Relaxed structures: amorphous SiO2/HfO2 with an oxide layer of 50% Ca and 50% Mo

Each slab has the added oxide between SiO2 below and HfO2 above. Learned potentials melted, quenched and relaxed it. DFT then relaxed only its middle, for up to 12 steps.

A slab (Ca4Hf24Mo4O112Si24), relaxed in r2SCAN:
168
Lattice="10.5 0 0 0 10.5 0 0 0 30" pbc="T T F"
O 4.976 3.59 5.361
O 7.311 4.863 5.413
O 5.118 6.359 5.422
O 6.064 8.851 5.474
O 5.819 0.955 5.563
O 8.28 0.032 5.694
O 0.345 1.408 5.74
O 8.697 2.614 5.667
O 3.318 1.573 5.84
Si 5.746 4.946 5.878
Si 4.845 2.131 6.113
O 3.46 8.271 6.077
Si 6.719 10.214 6.098
Si 9.296 1.217 6.244
Si 8.514 4.124 6.225
O 9.864 5.05 6.171
Si 5.002 7.804 6.151
Si 1.825 1.175 6.418
O 1.703 10.051 6.423
O 1.164 7.209 6.628
Si 2.095 8.552 6.903
Si 0.31 5.913 7.202
O 5.679 4.941 7.51
O 5.481 2.404 7.623
O 1.847 2.175 7.706
O 7.958 3.794 7.722
O 6.62 9.999 7.736
O 5.318 7.782 7.751
O 9.252 0.925 7.873
O 1.253 4.799 7.935
Si 6.4 3.652 8.194
O 9.771 6.56 8.228
O 2.117 8.838 8.502
Si 1.799 3.466 8.684
Si 5.643 9.071 8.685
O 8.858 8.914 8.902
O 4.357 10.012 9.002
Si 8.977 0.046 9.204
O 3.156 4.03 9.366
Si 9.495 7.446 9.553
Si 2.882 9.793 9.559
O 6.246 3.629 9.75
O 2.304 0.737 9.937
O 0.809 2.865 9.854
O 10.314 0.262 10.083
O 7.784 0.722 10.103
O 6.213 8.618 10.133
O 0.444 7.461 10.39
Si 0.92 1.365 10.49
O 8.559 6.556 10.559
Si 3.277 4.888 10.744
O 3.841 6.431 10.651
O 3.006 9.003 10.92
Si 5.919 3.823 11.308
O 1.726 5.149 11.28
O 4.316 3.992 11.613
O 6.514 5.287 11.623
Si 1.073 6.615 11.647
Si 3.587 7.714 11.643
Si 7.416 1.082 11.667
Si 6.269 8.774 11.767
O 6.57 2.454 11.902
Si 7.767 6.251 11.999
O 0.842 1.508 12.09
O 6.538 10.308 12.18
O 7.387 7.797 12.39
O 4.896 8.189 12.425
O 8.769 1.27 12.525
O 2.28 7.333 12.531
O 10.486 6.562 12.809
Si 10.245 0.944 13.188
O 8.305 5.523 13.325
O 10.4 9.832 13.361
Ca 9.965 4.121 13.751
Hf 0.11 8.067 14.185
O 10.428 1.897 14.455
O 5.923 3.439 14.563
O 2.568 4.978 14.96
O 8.958 8.12 15.197
O 1.641 8.674 15.318
O 0.001 5.961 15.395
O 8.593 3.655 15.596
Ca 7.95 6.04 15.604
Mo 6.851 3.13 15.957
O 3.875 10.313 16.011
Mo 1.511 5.373 16.236
O 6.733 1.481 16.505
Mo 2.421 9.729 16.615
O 9.091 10.463 16.632
Ca 10.03 2.054 16.71
Mo 8.93 8.777 17.054
O 1.118 3.868 17.182
O 6.447 4.403 17.169
O 7.401 7.651 17.159
O 1.474 0.632 17.333
O 2.243 6.45 17.4
O 10.471 8.075 17.467
O 2.786 8.787 18.039
Ca 6.842 0.699 18.759
O 8.385 9.163 18.835
O 8.054 2.687 18.884
O 0.068 2.294 19.057
O 5.407 2.501 19.079
O 7.984 5.795 19.089
O 0.113 5.858 19.099
O 5.661 9.199 19.074
O 5.457 5.994 19.151
Hf 1.191 4.099 19.34
Hf 6.698 4.148 19.341
Hf 1.466 7.458 19.326
Hf 6.87 7.549 19.256
Hf 1.418 0.792 19.498
O 0.614 9.403 19.487
O 2.503 2.674 19.884
O 2.539 5.476 19.873
O 3.23 0.345 20.149
O 3.098 7.84 20.488
O 8.316 0.562 20.63
Hf 4.318 2.199 20.637
Hf 9.156 2.381 20.619
Hf 4.492 9.36 20.641
Hf 9.272 5.861 20.675
Hf 4.241 6.036 20.695
Hf 9.444 9.393 20.688
O 8.238 7.676 20.824
O 8.041 4.117 20.988
O 0.15 4.088 21.076
O 5.22 4.14 21.071
O 0.287 7.489 21.103
O 5.515 0.616 21.187
O 0.304 0.74 21.181
O 5.591 7.604 21.173
O 4.319 2.371 22.807
O 9.57 2.366 22.807
O 4.321 5.863 22.802
O 9.569 5.869 22.802
O 4.319 9.38 22.799
O 9.567 9.379 22.798
O 1.594 2.369 23.006
O 6.845 2.365 22.996
O 1.591 5.866 22.999
O 6.843 5.862 23.003
O 1.592 9.37 22.996
O 6.841 9.365 22.999
Hf 0.476 0.619 23.291
Hf 5.726 0.616 23.288
Hf 0.478 4.115 23.294
Hf 5.726 4.112 23.293
Hf 0.479 7.619 23.286
Hf 5.732 7.614 23.289
Hf 3.063 2.367 24.393
Hf 8.309 2.363 24.389
Hf 3.064 5.866 24.385
Hf 8.314 5.862 24.388
Hf 3.063 9.37 24.383
Hf 8.314 9.367 24.385
O 1.91 0.616 24.817
O 4.352 0.619 24.762
O 7.159 0.616 24.814
O 9.601 0.615 24.763
O 1.913 4.12 24.82
O 4.354 4.117 24.766
O 7.162 4.111 24.818
O 9.602 4.118 24.762
O 1.917 7.618 24.808
O 4.356 7.619 24.755
O 7.167 7.614 24.814
O 9.606 7.62 24.755

A slab (Ca4Hf24Mo4O112Si24), relaxed in r2SCAN:
168
Lattice="10.5 0 0 0 10.5 0 0 0 31" pbc="T T F"
O 4.485 0.013 5.388
O 4.401 7.62 5.45
O 4.502 2.638 5.934
O 2.312 8.982 6.028
Si 3.951 9.093 5.986
O 3.802 5.15 6.129
Si 5.057 1.201 6.385
O 6.688 1.162 6.549
Si 4.222 6.594 6.731
O 2.048 3.235 6.762
Si 3.596 3.694 6.778
O 0.42 6.954 7.164
Si 1.615 8.083 7.237
O 8.996 0.065 7.436
O 10.227 4.294 7.387
O 5.656 6.439 7.473
O 4.698 9.013 7.45
O 2.917 7.122 7.646
O 8.428 6.353 7.663
Si 7.608 0.792 7.865
O 4.47 0.941 7.902
Si 0.862 3.185 7.862
Si 9.959 5.845 7.903
O 0.477 1.61 8.045
O 0.916 9.347 8.038
Si 10.395 0.1 8.299
O 4.059 3.789 8.325
Si 6.963 6.134 8.365
Si 5.059 10.08 8.598
O 8.03 2.126 8.737
O 6.933 4.547 8.656
O 6.671 10.283 8.764
O 1.39 3.783 9.289
O 10.277 5.841 9.478
Si 7.295 3.258 9.556
O 7.104 7.049 9.697
Si 4.451 3.362 9.805
O 9.985 0.094 9.877
O 4.17 9.669 9.929
O 5.88 2.613 9.972
Si 0.88 4.985 10.296
O 3.405 2.328 10.471
O 9.504 8.194 10.628
O 4.612 4.703 10.727
O 8.319 3.5 10.761
O 2.032 5.983 10.822
Si 8.032 7.559 10.932
O 1.52 9.49 10.924
Si 10.381 9.53 11.033
Si 3.137 9.512 11.223
O 0.119 4.42 11.602
O 7.103 8.675 11.66
O 3.295 8.044 11.945
Si 9.363 3.484 11.981
O 8.277 6.32 11.955
O 3.521 0.346 12.14
Si 3.469 1.974 12.052
Si 4.732 4.596 12.345
Si 2.456 6.656 12.264
O 10.076 2.14 12.52
O 9.882 9.872 12.537
O 2.175 2.669 12.747
O 4.618 2.984 12.713
O 6.117 5.156 12.91
O 3.514 5.523 12.934
O 8.467 4.006 13.219
Si 7.677 5.435 13.19
O 1.214 6.675 13.288
O 6.537 0.478 13.43
Mo 6.814 9.251 13.423
Si 0.885 2.083 13.508
O 1.251 0.551 13.8
O 5.478 8.45 14.086
Si 10.385 10.209 14.084
O 8.236 8.856 14.396
O 8.122 6.148 14.537
Hf 10.011 7.077 14.714
O 0.72 2.918 14.888
Ca 2.203 4.955 14.899
O 0.303 8.902 14.888
O 9.53 0.739 15.054
Ca 7.067 1.751 15.194
O 3.133 7.024 15.629
O 5.486 5.22 15.693
O 0.544 5.889 15.895
O 5.148 2.518 16.155
O 8.62 3.2 16.188
Mo 10.097 2.377 16.502
O 9.252 7.46 16.471
O 6.984 0.252 16.741
Ca 8.902 9.598 16.764
Mo 4.852 4.09 16.853
O 3.098 4.436 16.948
Ca 7.341 6.253 16.941
O 4.43 9.16 16.999
Mo 3.338 7.762 17.163
O 0.511 3.414 17.472
O 9.774 1.073 17.815
Hf 0.04 6.519 17.798
O 1.733 8.279 17.791
O 7.3 8.267 18.03
Hf 6.025 9.793 18.122
O 5.984 4.542 18.226
O 9.016 5.44 18.315
O 4.05 6.587 18.281
O 7.931 2.986 18.929
O 3.983 3.1 18.944
O 10.006 8.248 18.934
O 2.34 0.307 19.033
O 1.451 5.84 18.958
O 5.302 0.929 19.375
Hf 3.018 4.876 19.409
O 7.683 10.214 19.56
Hf 6.026 3.019 19.722
Hf 1.076 9.421 19.672
Hf 8.873 1.434 19.799
Hf 8.324 8.276 20.035
O 5.45 8.746 19.962
Hf 3.336 1.492 20.192
Hf 8.604 4.742 20.173
O 7.417 6.543 20.178
O 10.131 10.452 20.679
O 9.776 2.883 20.863
O 4.214 5.579 20.867
O 7.141 1.727 20.967
O 2.168 3.823 20.959
O 6.86 4.181 21.138
O 10.05 5.65 21.05
Hf 6.142 10.408 21.13
Hf 5.578 7.095 21.228
O 1.588 8.668 21.308
O 4.647 2.831 21.471
O 1.926 1.256 21.637
O 4.261 0.285 21.706
O 7.139 8.759 21.778
O 9.562 8.015 21.922
Hf 0.67 2.733 22.359
O 4.353 7.914 22.491
Hf 3.418 4.453 22.584
Hf 0.297 6.314 22.792
Hf 0.271 9.652 22.772
Hf 6.157 2.751 22.855
O 6.702 6.495 22.866
O 6.914 0.662 22.978
O 2.369 6.033 23.123
Hf 3.273 0.941 23.358
O 10.463 4.366 23.404
Hf 8.135 7.985 23.439
O 10.421 1.198 23.501
O 2.52 2.87 23.53
O 5.154 4.494 23.632
O 7.942 3.073 23.696
O 1.987 9.997 23.662
O 0.901 7.907 23.909
Hf 2.992 8.065 23.913
O 9.198 6.407 24.145
O 9.077 9.664 24.057
O 4.989 1.684 24.182
Hf 8.711 1.322 24.616
O 4.109 9.798 24.613
Hf 6.029 10.249 24.595
Hf 5.796 6.207 24.655
Hf 8.835 4.449 24.83
O 6.594 8.277 24.765
O 4.042 6.938 25.157
O 7.181 5.208 25.629
O 9.433 2.794 25.735
O 7.268 0.63 25.786

A slab (Ca4Hf24Mo4O112Si24), relaxed in r2SCAN:
168
Lattice="10.5 0 0 0 10.5 0 0 0 30" pbc="T T F"
O 0.985 2.749 5.371
O 1.237 5.369 5.497
O 4.037 5.784 5.568
O 2.121 0.061 5.745
O 10.129 0.573 5.745
O 2.299 7.861 5.722
O 9.185 4.072 5.953
Si 2.515 6.272 6.045
O 8.583 8.67 6.05
Si 1.067 1.28 6.08
O 7.373 2.01 6.133
Si 0.334 4.105 6.068
O 6.572 4.59 6.056
O 6.233 7.219 6.116
Si 5.492 5.781 6.382
Si 7.741 3.559 6.584
Si 1.964 9.177 6.62
O 6.373 9.893 6.589
Si 7.108 8.425 6.749
Si 9.562 9.841 6.658
Si 7.122 0.737 7.148
O 0.416 9.106 7.17
O 1.441 1.63 7.649
O 8.574 0.166 7.675
O 0.587 4.054 7.668
O 2.531 6.176 7.663
O 5.068 5.57 7.943
O 2.905 9.26 7.946
O 7.752 3.458 8.24
O 3.155 3.699 8.213
O 7.347 8.009 8.308
O 6.284 1.317 8.404
Si 1.657 3.068 8.385
Si 3.575 5.255 8.497
O 9.334 6.273 9.214
Si 7.045 2.461 9.328
Si 8.45 7.549 9.4
Si 2.769 9.569 9.541
O 9.238 8.943 9.743
O 2.937 0.648 9.885
O 1.312 2.748 9.938
O 3.389 5.664 10.035
O 1.324 9.157 10.104
O 8.238 1.785 10.168
O 6.094 3.314 10.333
O 3.875 8.712 10.392
Ca 10.364 4.859 10.542
O 7.484 7.339 10.728
Si 2.481 1.904 10.79
Si 10.384 9.325 10.793
O 3.581 3.045 10.883
O 10.148 0.35 11.305
Si 9.141 1.639 11.513
Si 5.078 3.074 11.643
Si 3.166 5.413 11.646
O 6.489 9.823 11.702
O 4.926 1.401 11.828
O 9.842 3.031 11.868
Si 4.098 8.18 11.914
Si 6.942 8.302 11.889
O 1.707 4.861 11.98
O 10.366 8.221 11.987
O 4.594 4.691 12.174
O 5.561 7.491 12.21
O 2.033 1.401 12.287
O 3.132 6.962 12.302
Ca 6.843 5.393 12.529
Si 5.391 0.117 12.636
O 9.28 5.786 12.565
O 8.17 1.228 12.739
O 6.314 3.153 12.915
O 4.158 9.539 12.872
Si 9.468 7.332 12.995
O 7.992 8.101 13.101
Ca 0.296 4.119 13.615
Si 7.105 1.939 13.721
O 6.038 0.696 14.015
Mo 1.685 0.817 14.025
O 1.384 9.639 14.121
O 2.402 3.475 14.448
O 0.207 1.599 14.538
O 10.027 7.428 14.499
O 6.644 6.259 14.647
O 7.861 2.526 14.999
O 2.929 0.977 15.296
O 4.547 5.051 15.706
O 1.874 5.897 15.68
Mo 2.878 4.476 15.812
O 8.982 10.338 15.797
Hf 9.332 8.475 15.999
Ca 2.467 8.122 16.145
Hf 9.177 1.739 16.338
O 5.073 2.524 16.312
Mo 6.149 6.339 16.291
O 4.76 7.394 16.475
O 0.038 3.159 16.603
O 7.626 7.578 16.758
O 6.769 4.66 16.891
O 0.429 8.476 17.035
Hf 3.867 0.926 17.159
O 3.88 9.554 17.311
O 2.617 3.629 17.377
Mo 6.129 3.049 17.641
O 7.742 2.345 17.722
O 9.99 1.247 18.269
Hf 0.907 2.75 18.345
O 2.405 1.253 18.44
O 5.452 1.266 18.41
O 2.48 7.476 18.446
O 6.016 6.522 18.509
O 9.435 6.589 18.617
Hf 7.726 7.775 18.905
O 5.292 3.86 19.008
Hf 4.357 7.95 18.953
Hf 0.604 7.89 19.059
O 9.117 9.169 19.119
O 6.25 9.114 19.174
O 0.312 4.113 19.531
Hf 9.617 0.374 20.081
O 7.757 4.338 20.111
O 3.975 9.529 20.134
O 0.921 9.592 20.055
Hf 5.794 0.309 20.201
Hf 9.495 5.332 20.235
Hf 2.483 0.378 20.313
Hf 6.062 5.351 20.259
O 7.705 1.015 20.536
O 0.745 1.584 20.62
O 4.497 6.772 20.578
O 4.196 1.501 20.747
O 0.47 6.792 20.705
O 7.625 6.833 20.668
O 2.447 0.284 22.337
O 5.956 0.287 22.334
O 9.457 0.286 22.33
O 2.445 5.535 22.338
O 5.955 5.54 22.334
O 9.452 5.54 22.341
O 2.45 2.808 22.536
O 5.953 2.812 22.527
O 9.451 2.814 22.528
O 2.46 8.061 22.533
O 5.96 8.064 22.525
O 9.463 8.062 22.533
Hf 0.699 1.694 22.82
Hf 4.203 1.696 22.822
Hf 7.704 1.696 22.816
Hf 0.709 6.944 22.827
Hf 4.209 6.947 22.82
Hf 7.709 6.947 22.821
Hf 2.451 4.279 23.922
Hf 5.954 4.281 23.916
Hf 9.451 4.28 23.922
Hf 2.46 9.529 23.922
Hf 5.962 9.529 23.917
Hf 9.462 9.532 23.917
O 0.704 0.318 24.291
O 4.206 0.32 24.29
O 7.713 0.32 24.285
O 0.697 3.127 24.348
O 4.205 3.131 24.347
O 7.701 3.13 24.344
O 0.703 5.569 24.299
O 4.202 5.571 24.288
O 7.7 5.572 24.294
O 4.215 8.379 24.348
O 7.709 8.38 24.346
O 0.714 8.376 24.354

A slab (Ca4Hf24Mo4O112Si24), relaxed in r2SCAN:
168
Lattice="10.5 0 0 0 10.5 0 0 0 30" pbc="T T F"
O 5.09 1.649 5.394
O 2.459 2.173 5.409
O 3.092 10.142 5.376
O 7.808 2.2 5.659
O 2.63 7.328 5.683
Si 3.602 1.123 5.879
O 6.095 4.151 5.92
O 10.441 2.784 5.974
O 9.418 0.23 6.137
Si 6.279 2.517 6.111
O 2.141 4.635 6.067
O 0.182 6.115 6.129
Si 3.26 8.761 6.227
Si 1.507 3.139 6.306
Si 9.194 1.832 6.435
Si 1.749 6.162 6.459
O 4.846 8.746 6.45
O 8.343 5.433 6.566
O 9.32 8.074 6.694
Si 6.777 5.261 6.911
O 6.265 6.781 6.866
O 7.219 9.412 6.989
Si 9.443 6.507 7.065
Si 8.832 9.543 7.09
Si 6.088 8.315 7.356
O 3.617 1.126 7.51
O 6.202 2.205 7.71
O 2.619 8.9 7.704
O 1.699 2.822 7.901
O 8.988 1.961 8.06
O 1.749 6.509 8.067
O 6.53 4.688 8.411
Si 3.077 2.262 8.537
O 4.138 3.494 8.637
O 9.324 9.931 8.588
O 9.465 6.393 8.697
Si 5.746 3.326 8.788
Si 2.61 7.685 8.779
O 5.972 8.357 8.989
O 3.969 6.852 9.093
Si 9.099 0.888 9.278
Si 5.269 7.264 9.945
O 2.653 1.7 9.993
O 10.303 4.205 10.028
O 7.711 0.77 10.132
Si 9.772 5.748 10.148
O 2.321 8.451 10.201
O 10.189 1.542 10.3
O 6.058 2.825 10.281
O 6.062 6.061 10.563
O 8.459 5.608 11.032
O 0.312 6.702 10.961
Si 7.143 1.946 11.108
Si 9.974 2.987 11.06
O 4.716 8.02 11.296
O 3.965 10.41 11.251
Si 3.368 8.896 11.354
Si 2.844 1.109 11.475
O 8.379 2.959 11.492
Si 7.249 6.443 11.709
O 7.502 8.005 11.728
O 1.593 0.277 12.151
O 0.289 3.198 12.426
Ca 6.331 9.638 12.386
O 6.587 1.419 12.493
O 3.375 2.225 12.463
Si 0.456 6.887 12.584
O 2.876 8.675 12.87
O 6.67 5.746 13.031
O 0.374 8.475 12.985
O 1.781 6.022 13.094
Si 1.541 9.561 13.276
O 9.851 6.014 13.385
Ca 7.032 3.667 13.525
Ca 4.441 6.075 13.536
O 4.865 3.851 13.862
Hf 0.561 4.508 13.912
Si 3.68 2.803 13.96
O 5.461 8.307 14.089
O 2.334 3.571 14.48
O 1.652 10.076 14.777
O 3.923 1.555 14.993
O 9.178 3.795 15.001
O 4.811 6.456 15.788
Mo 5.492 8.235 15.848
O 0.907 4.961 15.955
Hf 2.84 0.451 16.165
O 7.049 8.982 16.154
O 6.721 4.367 16.34
O 4.195 9.381 16.266
O 1.515 2.1 16.499
Mo 8.311 3.598 16.566
O 8.028 1.897 16.675
Mo 1.979 3.797 16.742
O 3.72 4.159 16.783
O 10.333 6.938 17.155
O 0.198 9.719 17.172
Hf 5.245 5.399 17.584
Ca 8.362 10.261 17.55
O 5.896 7.287 17.802
Mo 0.71 8.191 17.86
O 3.222 0.725 18.098
O 9.018 4.207 18.078
O 2.519 7.903 18.052
O 1.524 4.114 18.452
O 6.069 10.233 18.719
O 8.391 8.365 19.048
O 6.54 4.579 19.064
O 4.133 5.088 19.257
O 0.868 1.059 19.449
O 8.329 1.144 19.449
Hf 6.365 8.424 19.463
O 0.606 8.206 19.685
Hf 2.767 1.147 19.915
O 4.738 2.156 20.1
Hf 8.378 4.608 20.091
Hf 2.791 7.949 20.142
Hf 6.515 0.985 20.221
O 9.99 5.868 20.184
O 4.666 7.767 20.185
Hf 1.03 4.535 20.39
Hf 5.195 4.051 20.509
O 9.869 3.292 20.621
Hf 9.92 1.144 20.668
Hf 9.329 7.894 20.701
O 2.635 9.852 20.847
O 2.234 2.94 20.93
O 7.123 3.025 20.948
O 2.127 6.22 20.926
O 7.611 6.423 20.911
O 6.959 9.731 21.02
O 9.643 9.783 21.193
O 0.704 1.089 22.553
O 5.953 1.084 22.565
O 0.699 4.584 22.553
O 5.949 4.578 22.567
O 0.701 8.086 22.555
O 5.95 8.075 22.566
O 3.233 1.083 22.749
O 8.481 1.081 22.758
O 3.229 4.588 22.751
O 8.476 4.579 22.766
O 3.23 8.086 22.751
O 8.479 8.081 22.761
Hf 2.115 2.835 23.032
Hf 2.114 6.336 23.035
Hf 2.116 9.835 23.035
Hf 7.368 9.831 23.049
Hf 7.364 2.829 23.053
Hf 7.364 6.33 23.053
Hf 4.699 1.082 24.145
Hf 9.957 1.082 24.144
Hf 4.698 4.583 24.147
Hf 9.956 4.58 24.145
Hf 4.698 8.082 24.147
Hf 9.954 8.082 24.145
O 0.752 2.835 24.51
O 5.994 2.829 24.525
O 0.75 6.333 24.511
O 5.995 6.327 24.526
O 0.75 9.837 24.509
O 5.994 9.831 24.516
O 3.552 2.834 24.561
O 8.809 2.829 24.578
O 3.552 6.336 24.566
O 8.81 6.333 24.575
O 3.551 9.834 24.569
O 8.808 9.833 24.575

A slab (Ca4Hf24Mo4O112Si24), relaxed in r2SCAN:
168
Lattice="10.5 0 0 0 10.5 0 0 0 30" pbc="T T F"
O 4.387 8.602 5.346
O 2.157 7.042 5.486
O 7.006 9.18 5.511
O 1.742 9.541 5.564
O 4.971 0.527 5.756
O 9.665 8.575 5.774
Si 2.89 8.423 5.921
Si 5.517 9.542 6.063
O 5.868 2.868 6.201
O 2.182 4.626 6.226
O 10.315 5.756 6.166
O 10.125 0.453 6.294
O 7.888 6.806 6.27
Si 8.16 8.385 6.345
O 8.047 4.34 6.37
Si 0.329 9.527 6.384
O 3.144 2.26 6.509
Si 1.388 6 6.463
Si 4.702 1.822 6.667
O 0.4 2.81 6.684
Si 8.85 5.644 6.834
Si 1.938 3.24 6.989
Si 7.188 3.207 7.092
O 8.286 2.009 7.248
Si 9.874 1.693 7.266
O 3.113 8.473 7.538
O 5.635 9.435 7.676
O 8.072 8.752 7.939
O 0.643 9.047 7.921
O 1.496 6.551 7.995
O 4.987 1.571 8.26
O 8.966 5.626 8.458
Si 1.843 8.073 8.463
O 1.97 3.516 8.573
O 6.578 3.609 8.562
O 10.328 1.296 8.75
Si 6.776 9.222 8.803
Si 5.41 2.785 9.274
O 4.329 3.941 9.419
O 7.178 0.116 9.468
O 9.982 3.809 9.772
Si 2.807 3.846 9.902
O 1.93 7.896 10.043
O 6.123 8.375 10.004
Si 10.097 2.234 10.101
Si 9.064 5.281 10.135
O 7.637 6.319 10.517
O 5.961 2.069 10.641
Si 7.289 1.107 10.696
O 8.659 1.843 10.722
O 2.317 5.226 10.652
O 4.886 6.075 10.694
O 10.307 6.283 10.674
O 2.933 2.593 10.905
Si 1.353 6.569 10.863
Si 6.221 6.967 10.888
O 0.63 1.686 11.239
O 8.639 4.458 11.645
Si 2.146 1.491 11.806
Ca 4.945 9.816 11.843
O 2.784 10.496 11.782
O 7.107 0.227 12.074
O 1.923 7.054 12.319
O 5.612 7.64 12.341
Hf 3.861 6.398 12.39
Si 7.862 4.07 12.944
O 6.433 4.767 13.135
O 7.575 2.484 13.214
O 2.396 1.951 13.351
O 3.904 4.74 13.387
Si 6.941 1.038 13.512
O 0.787 3.96 13.516
Ca 1.791 9.179 13.554
O 10.413 10.279 13.749
O 5.38 0.773 13.794
Si 5.263 4.527 14.244
O 8.729 4.502 14.323
O 3.607 7.428 14.33
O 7.872 0.356 14.684
Hf 3.709 1.743 14.747
Si 9.557 0.383 14.896
Mo 10.308 3.75 14.851
O 5.204 3.155 15.029
O 9.924 1.985 15.196
O 5.462 5.84 15.212
O 3.101 10.429 15.323
O 0.763 8.113 15.382
Mo 4.198 6.939 16.006
O 0.579 4.547 16.219
O 2.683 2.506 16.298
O 4.89 8.69 16.288
O 9.592 10.101 16.339
O 3.048 5.633 16.562
Ca 7.006 9.719 16.694
Mo 0.392 8.694 16.936
O 9.305 7.789 17.225
O 2.541 8.046 17.214
Hf 3.503 10.004 17.209
O 5.239 0.715 17.331
Hf 2.218 3.942 17.466
O 5.25 6.599 17.574
O 1.345 10.194 17.586
O 8.985 4.215 17.861
O 3.889 3.533 18.629
O 0.881 3.07 18.747
O 6.901 3.02 18.783
O 7.331 8.661 18.831
O 0.59 7.938 18.855
O 4.247 8.708 18.894
Hf 5.114 1.929 18.962
Hf 2.553 7.381 19.207
O 3.357 0.715 19.26
Mo 8.138 4.172 19.304
Hf 5.816 7.274 19.289
Hf 9.141 7.396 19.259
Ca 0.631 0.884 19.406
O 1.998 5.405 19.398
O 7.345 5.897 19.436
O 8.977 0.478 19.685
O 9.777 5.675 19.916
O 4.253 6.325 20.134
O 5.844 0.522 20.233
Hf 0.571 4.238 20.352
Hf 3.845 4.405 20.502
Hf 7.618 9.961 20.481
O 9.175 3.289 20.603
Hf 4.131 9.847 20.564
O 5.323 3.169 20.83
O 2.467 8.557 20.816
O 8.973 8.411 20.918
O 2.238 3.275 21.032
O 5.725 8.536 20.988
O 0.433 4.501 22.599
O 3.934 4.502 22.601
O 7.436 4.498 22.6
O 3.941 9.747 22.596
O 0.442 9.752 22.595
O 7.435 9.75 22.598
O 0.434 1.976 22.793
O 3.937 1.973 22.787
O 7.432 1.973 22.791
O 0.431 7.224 22.794
O 3.935 7.222 22.797
O 7.439 7.22 22.788
Hf 2.186 3.091 23.079
Hf 5.684 3.092 23.081
Hf 9.183 3.09 23.082
Hf 2.184 8.338 23.079
Hf 5.688 8.338 23.08
Hf 9.184 8.34 23.079
Hf 0.436 0.503 24.18
Hf 3.937 0.503 24.178
Hf 7.434 0.505 24.182
Hf 0.43 5.753 24.185
Hf 3.932 5.752 24.186
Hf 7.435 5.754 24.183
O 9.189 9.713 24.547
O 2.189 1.649 24.603
O 5.683 1.653 24.609
O 9.183 1.653 24.609
O 2.182 4.457 24.555
O 5.682 4.46 24.556
O 9.182 4.46 24.555
O 2.179 6.899 24.609
O 5.688 6.901 24.607
O 9.181 6.905 24.614
O 2.189 9.707 24.55
O 5.688 9.71 24.553
